Relaxed surfaces of LaSr5V2N3O7 (P21)

Miller indices refer to the conventional cell with roughly a = 7.0 Å, b = 7.0 Å, c = 11.2 Å, beta = 90.3°. A slab's termination, or an adsorbate's site, needn't be the most stable one. Unless it was free, the lattice is the bulk crystal's, which may come from another functional.

A (100) slab with CO added as an adsorbate (1 C, 4 La, 12 N, 29 O, 20 Sr and 8 V atoms), relaxed in r2SCAN with the first 54 atoms held:
74
Lattice="6.9812 0 0 0 11.1964 0 0 0 28.6698" pbc="T T F"
Sr 3.248 10.77 6.648
Sr 0.337 5.259 6.677
O 3.289 8.322 6.748
O 0.174 2.609 6.83
O 2.753 3.852 6.937
O 0.61 9.515 7.036
V 1.64 2.817 7.748
V 1.83 8.455 7.778
O 5.426 5.344 7.926
Sr 5.457 8.222 8
Sr 4.975 2.886 8.069
O 5.048 10.847 8.066
N 2.412 1.358 8.261
N 1.057 6.989 8.301
La 0.331 11.125 8.915
Sr 3.095 5.544 9.029
O 1.132 3.852 9.073
N 2.336 9.482 9.111
La 3.762 0.007 10.112
Sr 6.658 5.557 10.101
N 6.061 1.644 10.22
O 4.517 7.207 10.22
N 4.09 3.619 10.456
N 6.307 9.331 10.469
O 1.804 0.373 11.304
V 5.253 2.706 11.336
Sr 1.683 2.888 11.307
Sr 1.71 8.308 11.331
V 5.23 8.352 11.324
O 1.782 5.851 11.396
O 4.035 9.437 12.038
O 6.372 3.891 12.106
O 4.518 1.584 12.539
O 6.055 7.34 12.488
Sr 6.578 11.18 12.525
Sr 3.981 5.498 12.56
Sr 0.49 5.586 13.61
O 1.028 9.5 13.631
Sr 3.087 11.1 13.645
O 2.565 3.744 13.682
O 0.544 1.647 14.132
O 2.882 7.192 14.064
V 1.74 2.732 14.846
Sr 5.201 2.776 14.838
O 5.272 5.233 14.774
V 1.762 8.378 14.834
Sr 5.174 8.196 14.863
O 5.295 10.711 14.866
N 2.817 1.753 15.701
N 0.599 7.465 15.713
O 1.027 3.877 15.95
N 2.57 9.44 15.95
Sr 3.167 5.527 16.068
La 0.271 11.077 16.058
Sr 6.448 5.574 16.955
N 5.86 1.571 17.101
O 4.535 7.299 17.075
La 3.778 11.098 17.323
N 4.524 4.1 17.75
N 6.097 9.587 17.823
O 1.506 0.29 18.14
Sr 1.548 8.236 18.195
V 5.24 2.638 18.335
Sr 1.91 2.88 18.274
O 1.599 5.54 18.283
V 5.088 8.32 18.398
O 3.706 9.173 19.005
O 4.007 1.617 19.094
C 2.311 5.386 19.39
O 6.055 7.2 19.364
Sr 6.652 0.32 19.473
O 6.53 2.962 19.533
O 2.744 6.472 19.911
Sr 4.905 5.198 20.06

A (100) slab with CO added as an adsorbate (1 C, 4 La, 12 N, 29 O, 20 Sr and 8 V atoms), relaxed in r2SCAN with the first 54 atoms held:
74
Lattice="6.9812 0 0 0 11.1964 0 0 0 28.6698" pbc="T T F"
Sr 3.248 10.77 6.648
Sr 0.337 5.259 6.677
O 3.289 8.322 6.748
O 0.174 2.609 6.83
O 2.753 3.852 6.937
O 0.61 9.515 7.036
V 1.64 2.817 7.748
V 1.83 8.455 7.778
O 5.426 5.344 7.926
Sr 5.457 8.222 8
Sr 4.975 2.886 8.069
O 5.048 10.847 8.066
N 2.412 1.358 8.261
N 1.057 6.989 8.301
La 0.331 11.125 8.915
Sr 3.095 5.544 9.029
O 1.132 3.852 9.073
N 2.336 9.482 9.111
La 3.762 0.007 10.112
Sr 6.658 5.557 10.101
N 6.061 1.644 10.22
O 4.517 7.207 10.22
N 4.09 3.619 10.456
N 6.307 9.331 10.469
O 1.804 0.373 11.304
V 5.253 2.706 11.336
Sr 1.683 2.888 11.307
Sr 1.71 8.308 11.331
V 5.23 8.352 11.324
O 1.782 5.851 11.396
O 4.035 9.437 12.038
O 6.372 3.891 12.106
O 4.518 1.584 12.539
O 6.055 7.34 12.488
Sr 6.578 11.18 12.525
Sr 3.981 5.498 12.56
Sr 0.49 5.586 13.61
O 1.028 9.5 13.631
Sr 3.087 11.1 13.645
O 2.565 3.744 13.682
O 0.544 1.647 14.132
O 2.882 7.192 14.064
V 1.74 2.732 14.846
Sr 5.201 2.776 14.838
O 5.272 5.233 14.774
V 1.762 8.378 14.834
Sr 5.174 8.196 14.863
O 5.295 10.711 14.866
N 2.817 1.753 15.701
N 0.599 7.465 15.713
O 1.027 3.877 15.95
N 2.57 9.44 15.95
Sr 3.167 5.527 16.068
La 0.271 11.077 16.058
Sr 6.506 5.551 17.025
N 5.856 1.582 17.071
O 4.59 7.246 17.052
La 3.82 11.085 17.251
N 5.993 9.626 17.724
N 4.556 4.104 17.814
Sr 1.447 8.521 18.131
O 1.433 0.082 18.183
Sr 1.783 2.639 18.304
V 5.058 8.327 18.348
V 5.226 2.587 18.358
O 2.342 6.356 18.795
O 3.97 1.522 19.025
C 1.725 5.217 18.994
O 3.68 9.121 19.021
O 6.039 7.302 19.372
Sr 6.528 0.211 19.538
O 6.518 2.662 19.562
Sr 4.449 5.436 19.873
O 2.151 4.543 20.009

A (100) slab with CO added as an adsorbate (1 C, 4 La, 12 N, 29 O, 20 Sr and 8 V atoms), relaxed in r2SCAN with the first 54 atoms held:
74
Lattice="6.9812 0 0 0 11.1964 0 0 0 28.6698" pbc="T T F"
Sr 3.248 10.77 6.648
Sr 0.337 5.259 6.677
O 3.289 8.322 6.748
O 0.174 2.609 6.83
O 2.753 3.852 6.937
O 0.61 9.515 7.036
V 1.64 2.817 7.748
V 1.83 8.455 7.778
O 5.426 5.344 7.926
Sr 5.457 8.222 8
Sr 4.975 2.886 8.069
O 5.048 10.847 8.066
N 2.412 1.358 8.261
N 1.057 6.989 8.301
La 0.331 11.125 8.915
Sr 3.095 5.544 9.029
O 1.132 3.852 9.073
N 2.336 9.482 9.111
La 3.762 0.007 10.112
Sr 6.658 5.557 10.101
N 6.061 1.644 10.22
O 4.517 7.207 10.22
N 4.09 3.619 10.456
N 6.307 9.331 10.469
O 1.804 0.373 11.304
V 5.253 2.706 11.336
Sr 1.683 2.888 11.307
Sr 1.71 8.308 11.331
V 5.23 8.352 11.324
O 1.782 5.851 11.396
O 4.035 9.437 12.038
O 6.372 3.891 12.106
O 4.518 1.584 12.539
O 6.055 7.34 12.488
Sr 6.578 11.18 12.525
Sr 3.981 5.498 12.56
Sr 0.49 5.586 13.61
O 1.028 9.5 13.631
Sr 3.087 11.1 13.645
O 2.565 3.744 13.682
O 0.544 1.647 14.132
O 2.882 7.192 14.064
V 1.74 2.732 14.846
Sr 5.201 2.776 14.838
O 5.272 5.233 14.774
V 1.762 8.378 14.834
Sr 5.174 8.196 14.863
O 5.295 10.711 14.866
N 2.817 1.753 15.701
N 0.599 7.465 15.713
O 1.027 3.877 15.95
N 2.57 9.44 15.95
Sr 3.167 5.527 16.068
La 0.271 11.077 16.058
N 5.805 1.595 17.041
Sr 6.603 5.474 17.107
La 3.81 11.158 17.26
O 4.707 7.051 17.5
N 5.939 9.646 17.677
N 4.542 4.055 17.899
O 1.48 0.212 18.083
Sr 1.476 8.33 18.091
Sr 1.901 2.715 18.195
O 1.838 5.885 18.257
V 5.311 2.565 18.413
V 5.005 8.485 18.454
O 3.589 9.22 19.025
O 4.052 1.527 19.109
O 6.762 2.629 19.454
Sr 3.748 5.68 19.548
Sr 6.759 0.109 19.644
C 6.145 8.043 20.125
O 0.143 8.739 20.532
O 5.649 7.022 20.678

A (100) slab with CO added as an adsorbate (1 C, 4 La, 12 N, 29 O, 20 Sr and 8 V atoms), relaxed in r2SCAN with the first 54 atoms held:
74
Lattice="6.9812 0 0 0 11.1964 0 0 0 28.6698" pbc="T T F"
Sr 3.248 10.77 6.648
Sr 0.337 5.259 6.677
O 3.289 8.322 6.748
O 0.174 2.609 6.83
O 2.753 3.852 6.937
O 0.61 9.515 7.036
V 1.64 2.817 7.748
V 1.83 8.455 7.778
O 5.426 5.344 7.926
Sr 5.457 8.222 8
Sr 4.975 2.886 8.069
O 5.048 10.847 8.066
N 2.412 1.358 8.261
N 1.057 6.989 8.301
La 0.331 11.125 8.915
Sr 3.095 5.544 9.029
O 1.132 3.852 9.073
N 2.336 9.482 9.111
La 3.762 0.007 10.112
Sr 6.658 5.557 10.101
N 6.061 1.644 10.22
O 4.517 7.207 10.22
N 4.09 3.619 10.456
N 6.307 9.331 10.469
O 1.804 0.373 11.304
V 5.253 2.706 11.336
Sr 1.683 2.888 11.307
Sr 1.71 8.308 11.331
V 5.23 8.352 11.324
O 1.782 5.851 11.396
O 4.035 9.437 12.038
O 6.372 3.891 12.106
O 4.518 1.584 12.539
O 6.055 7.34 12.488
Sr 6.578 11.18 12.525
Sr 3.981 5.498 12.56
Sr 0.49 5.586 13.61
O 1.028 9.5 13.631
Sr 3.087 11.1 13.645
O 2.565 3.744 13.682
O 0.544 1.647 14.132
O 2.882 7.192 14.064
V 1.74 2.732 14.846
Sr 5.201 2.776 14.838
O 5.272 5.233 14.774
V 1.762 8.378 14.834
Sr 5.174 8.196 14.863
O 5.295 10.711 14.866
N 2.817 1.753 15.701
N 0.599 7.465 15.713
O 1.027 3.877 15.95
N 2.57 9.44 15.95
Sr 3.167 5.527 16.068
La 0.271 11.077 16.058
N 5.824 1.603 17.06
Sr 6.586 5.543 17.14
O 4.619 7.236 17.099
La 3.822 11.153 17.243
N 4.554 4.095 17.872
N 5.907 9.724 17.902
O 1.568 0.225 18.099
Sr 1.485 8.203 18.1
Sr 1.958 2.855 18.169
O 1.938 5.741 18.243
V 5.321 2.627 18.396
V 5.133 8.27 18.42
O 4.08 1.577 19.132
O 6.247 7.233 19.228
O 3.666 8.484 19.343
O 6.776 2.752 19.428
Sr 3.828 5.828 19.493
Sr 6.75 0.299 19.554
C 4.145 10.938 21.08
O 3.068 10.946 21.418

A (100) slab with CO added as an adsorbate (1 C, 4 La, 12 N, 29 O, 20 Sr and 8 V atoms), relaxed in r2SCAN with the first 54 atoms held:
74
Lattice="6.9812 0 0 0 11.1964 0 0 0 28.6698" pbc="T T F"
Sr 3.248 10.77 6.648
Sr 0.337 5.259 6.677
O 3.289 8.322 6.748
O 0.174 2.609 6.83
O 2.753 3.852 6.937
O 0.61 9.515 7.036
V 1.64 2.817 7.748
V 1.83 8.455 7.778
O 5.426 5.344 7.926
Sr 5.457 8.222 8
Sr 4.975 2.886 8.069
O 5.048 10.847 8.066
N 2.412 1.358 8.261
N 1.057 6.989 8.301
La 0.331 11.125 8.915
Sr 3.095 5.544 9.029
O 1.132 3.852 9.073
N 2.336 9.482 9.111
La 3.762 0.007 10.112
Sr 6.658 5.557 10.101
N 6.061 1.644 10.22
O 4.517 7.207 10.22
N 4.09 3.619 10.456
N 6.307 9.331 10.469
O 1.804 0.373 11.304
V 5.253 2.706 11.336
Sr 1.683 2.888 11.307
Sr 1.71 8.308 11.331
V 5.23 8.352 11.324
O 1.782 5.851 11.396
O 4.035 9.437 12.038
O 6.372 3.891 12.106
O 4.518 1.584 12.539
O 6.055 7.34 12.488
Sr 6.578 11.18 12.525
Sr 3.981 5.498 12.56
Sr 0.49 5.586 13.61
O 1.028 9.5 13.631
Sr 3.087 11.1 13.645
O 2.565 3.744 13.682
O 0.544 1.647 14.132
O 2.882 7.192 14.064
V 1.74 2.732 14.846
Sr 5.201 2.776 14.838
O 5.272 5.233 14.774
V 1.762 8.378 14.834
Sr 5.174 8.196 14.863
O 5.295 10.711 14.866
N 2.817 1.753 15.701
N 0.599 7.465 15.713
O 1.027 3.877 15.95
N 2.57 9.44 15.95
Sr 3.167 5.527 16.068
La 0.271 11.077 16.058
N 5.826 1.607 17.054
Sr 6.592 5.538 17.144
O 4.627 7.221 17.109
La 3.822 11.157 17.251
N 4.547 4.095 17.877
N 5.903 9.724 17.874
O 1.556 0.221 18.106
Sr 1.489 8.217 18.097
Sr 1.961 2.841 18.173
O 1.934 5.758 18.243
V 5.322 2.626 18.394
V 5.137 8.276 18.413
O 4.103 1.561 19.131
O 6.257 7.267 19.254
O 3.679 8.506 19.341
O 6.78 2.756 19.422
Sr 6.727 0.293 19.539
Sr 3.824 5.829 19.485
C 5.796 9.281 21.486
O 5.375 8.522 22.204

A (100) slab (4 La, 12 N, 28 O, 20 Sr and 8 V atoms), relaxed in r2SCAN with the first 54 atoms held:
72
Lattice="6.9812 0 0 0 11.1964 0 0 0 28.6698" pbc="T T F"
Sr 3.248 10.77 6.648
Sr 0.337 5.259 6.677
O 3.289 8.322 6.748
O 0.174 2.609 6.83
O 2.753 3.852 6.937
O 0.61 9.515 7.036
V 1.64 2.817 7.748
V 1.83 8.455 7.778
O 5.426 5.344 7.926
Sr 5.457 8.222 8
Sr 4.975 2.886 8.069
O 5.048 10.847 8.066
N 2.412 1.358 8.261
N 1.057 6.989 8.301
La 0.331 11.125 8.915
Sr 3.095 5.544 9.029
O 1.132 3.852 9.073
N 2.336 9.482 9.111
La 3.762 0.007 10.112
Sr 6.658 5.557 10.101
N 6.061 1.644 10.22
O 4.517 7.207 10.22
N 4.09 3.619 10.456
N 6.307 9.331 10.469
O 1.804 0.373 11.304
V 5.253 2.706 11.336
Sr 1.683 2.888 11.307
Sr 1.71 8.308 11.331
V 5.23 8.352 11.324
O 1.782 5.851 11.396
O 4.035 9.437 12.038
O 6.372 3.891 12.106
O 4.518 1.584 12.539
O 6.055 7.34 12.488
Sr 6.578 11.18 12.525
Sr 3.981 5.498 12.56
Sr 0.49 5.586 13.61
O 1.028 9.5 13.631
Sr 3.087 11.1 13.645
O 2.565 3.744 13.682
O 0.544 1.647 14.132
O 2.882 7.192 14.064
V 1.74 2.732 14.846
Sr 5.201 2.776 14.838
O 5.272 5.233 14.774
V 1.762 8.378 14.834
Sr 5.174 8.196 14.863
O 5.295 10.711 14.866
N 2.817 1.753 15.701
N 0.599 7.465 15.713
O 1.027 3.877 15.95
N 2.57 9.44 15.95
Sr 3.167 5.527 16.068
La 0.271 11.077 16.058
N 5.828 1.601 17.058
Sr 6.587 5.541 17.141
O 4.622 7.234 17.096
La 3.821 11.155 17.255
N 4.55 4.096 17.868
N 5.903 9.726 17.911
O 1.559 0.23 18.105
Sr 1.487 8.201 18.099
Sr 1.968 2.866 18.169
O 1.937 5.736 18.243
V 5.324 2.63 18.391
V 5.131 8.266 18.422
O 4.104 1.57 19.133
O 6.242 7.229 19.234
O 3.664 8.469 19.342
O 6.783 2.764 19.42
Sr 6.74 0.316 19.522
Sr 3.83 5.826 19.49

A (100) slab with H2O added as an adsorbate (2 H, 4 La, 12 N, 29 O, 20 Sr and 8 V atoms), relaxed in r2SCAN with the first 54 atoms held:
75
Lattice="6.9812 0 0 0 11.1964 0 0 0 28.6698" pbc="T T F"
Sr 3.248 10.77 6.648
Sr 0.337 5.259 6.677
O 3.289 8.322 6.748
O 0.174 2.609 6.83
O 2.753 3.852 6.937
O 0.61 9.515 7.036
V 1.64 2.817 7.748
V 1.83 8.455 7.778
O 5.426 5.344 7.926
Sr 5.457 8.222 8
Sr 4.975 2.886 8.069
O 5.048 10.847 8.066
N 2.412 1.358 8.261
N 1.057 6.989 8.301
La 0.331 11.125 8.915
Sr 3.095 5.544 9.029
O 1.132 3.852 9.073
N 2.336 9.482 9.111
La 3.762 0.007 10.112
Sr 6.658 5.557 10.101
N 6.061 1.644 10.22
O 4.517 7.207 10.22
N 4.09 3.619 10.456
N 6.307 9.331 10.469
O 1.804 0.373 11.304
V 5.253 2.706 11.336
Sr 1.683 2.888 11.307
Sr 1.71 8.308 11.331
V 5.23 8.352 11.324
O 1.782 5.851 11.396
O 4.035 9.437 12.038
O 6.372 3.891 12.106
O 4.518 1.584 12.539
O 6.055 7.34 12.488
Sr 6.578 11.18 12.525
Sr 3.981 5.498 12.56
Sr 0.49 5.586 13.61
O 1.028 9.5 13.631
Sr 3.087 11.1 13.645
O 2.565 3.744 13.682
O 0.544 1.647 14.132
O 2.882 7.192 14.064
V 1.74 2.732 14.846
Sr 5.201 2.776 14.838
O 5.272 5.233 14.774
V 1.762 8.378 14.834
Sr 5.174 8.196 14.863
O 5.295 10.711 14.866
N 2.817 1.753 15.701
N 0.599 7.465 15.713
O 1.027 3.877 15.95
N 2.57 9.44 15.95
Sr 3.167 5.527 16.068
La 0.271 11.077 16.058
N 5.814 1.571 17.074
Sr 6.57 5.553 17.133
O 4.619 7.245 17.078
La 3.8 11.142 17.27
N 4.571 4.068 17.829
N 5.875 9.72 17.942
O 1.58 0.248 18.112
Sr 1.491 8.15 18.112
Sr 1.961 2.955 18.166
O 1.937 5.71 18.208
V 5.362 2.636 18.38
V 5.113 8.236 18.435
O 6.243 7.195 19.215
O 4.169 1.589 19.261
O 6.814 2.8 19.391
O 3.651 8.417 19.363
Sr 6.748 0.315 19.513
Sr 3.782 5.705 19.574
H 3.594 2.554 20.203
O 3.12 3.404 20.632
H 2.474 3.11 21.278

A (100) slab with H2O added as an adsorbate (2 H, 4 La, 12 N, 29 O, 20 Sr and 8 V atoms), relaxed in r2SCAN with the first 54 atoms held:
75
Lattice="6.9812 0 0 0 11.1964 0 0 0 28.6698" pbc="T T F"
Sr 3.248 10.77 6.648
Sr 0.337 5.259 6.677
O 3.289 8.322 6.748
O 0.174 2.609 6.83
O 2.753 3.852 6.937
O 0.61 9.515 7.036
V 1.64 2.817 7.748
V 1.83 8.455 7.778
O 5.426 5.344 7.926
Sr 5.457 8.222 8
Sr 4.975 2.886 8.069
O 5.048 10.847 8.066
N 2.412 1.358 8.261
N 1.057 6.989 8.301
La 0.331 11.125 8.915
Sr 3.095 5.544 9.029
O 1.132 3.852 9.073
N 2.336 9.482 9.111
La 3.762 0.007 10.112
Sr 6.658 5.557 10.101
N 6.061 1.644 10.22
O 4.517 7.207 10.22
N 4.09 3.619 10.456
N 6.307 9.331 10.469
O 1.804 0.373 11.304
V 5.253 2.706 11.336
Sr 1.683 2.888 11.307
Sr 1.71 8.308 11.331
V 5.23 8.352 11.324
O 1.782 5.851 11.396
O 4.035 9.437 12.038
O 6.372 3.891 12.106
O 4.518 1.584 12.539
O 6.055 7.34 12.488
Sr 6.578 11.18 12.525
Sr 3.981 5.498 12.56
Sr 0.49 5.586 13.61
O 1.028 9.5 13.631
Sr 3.087 11.1 13.645
O 2.565 3.744 13.682
O 0.544 1.647 14.132
O 2.882 7.192 14.064
V 1.74 2.732 14.846
Sr 5.201 2.776 14.838
O 5.272 5.233 14.774
V 1.762 8.378 14.834
Sr 5.174 8.196 14.863
O 5.295 10.711 14.866
N 2.817 1.753 15.701
N 0.599 7.465 15.713
O 1.027 3.877 15.95
N 2.57 9.44 15.95
Sr 3.167 5.527 16.068
La 0.271 11.077 16.058
N 5.811 1.591 17.062
Sr 6.602 5.527 17.127
O 4.634 7.186 17.183
La 3.817 11.131 17.297
N 5.983 9.661 17.829
N 4.559 4.085 17.885
O 1.549 0.268 18.068
Sr 1.466 8.286 18.084
Sr 1.952 2.798 18.171
O 1.905 5.827 18.269
V 5.327 2.598 18.409
V 5.073 8.346 18.422
O 4.086 1.559 19.139
O 3.607 8.926 19.11
O 6.785 2.713 19.437
Sr 3.845 5.786 19.456
O 6.009 7.359 19.543
Sr 6.799 0.216 19.585
H 6.824 8.32 20.338
O 0.449 9.11 20.651
H 1.061 8.779 21.311
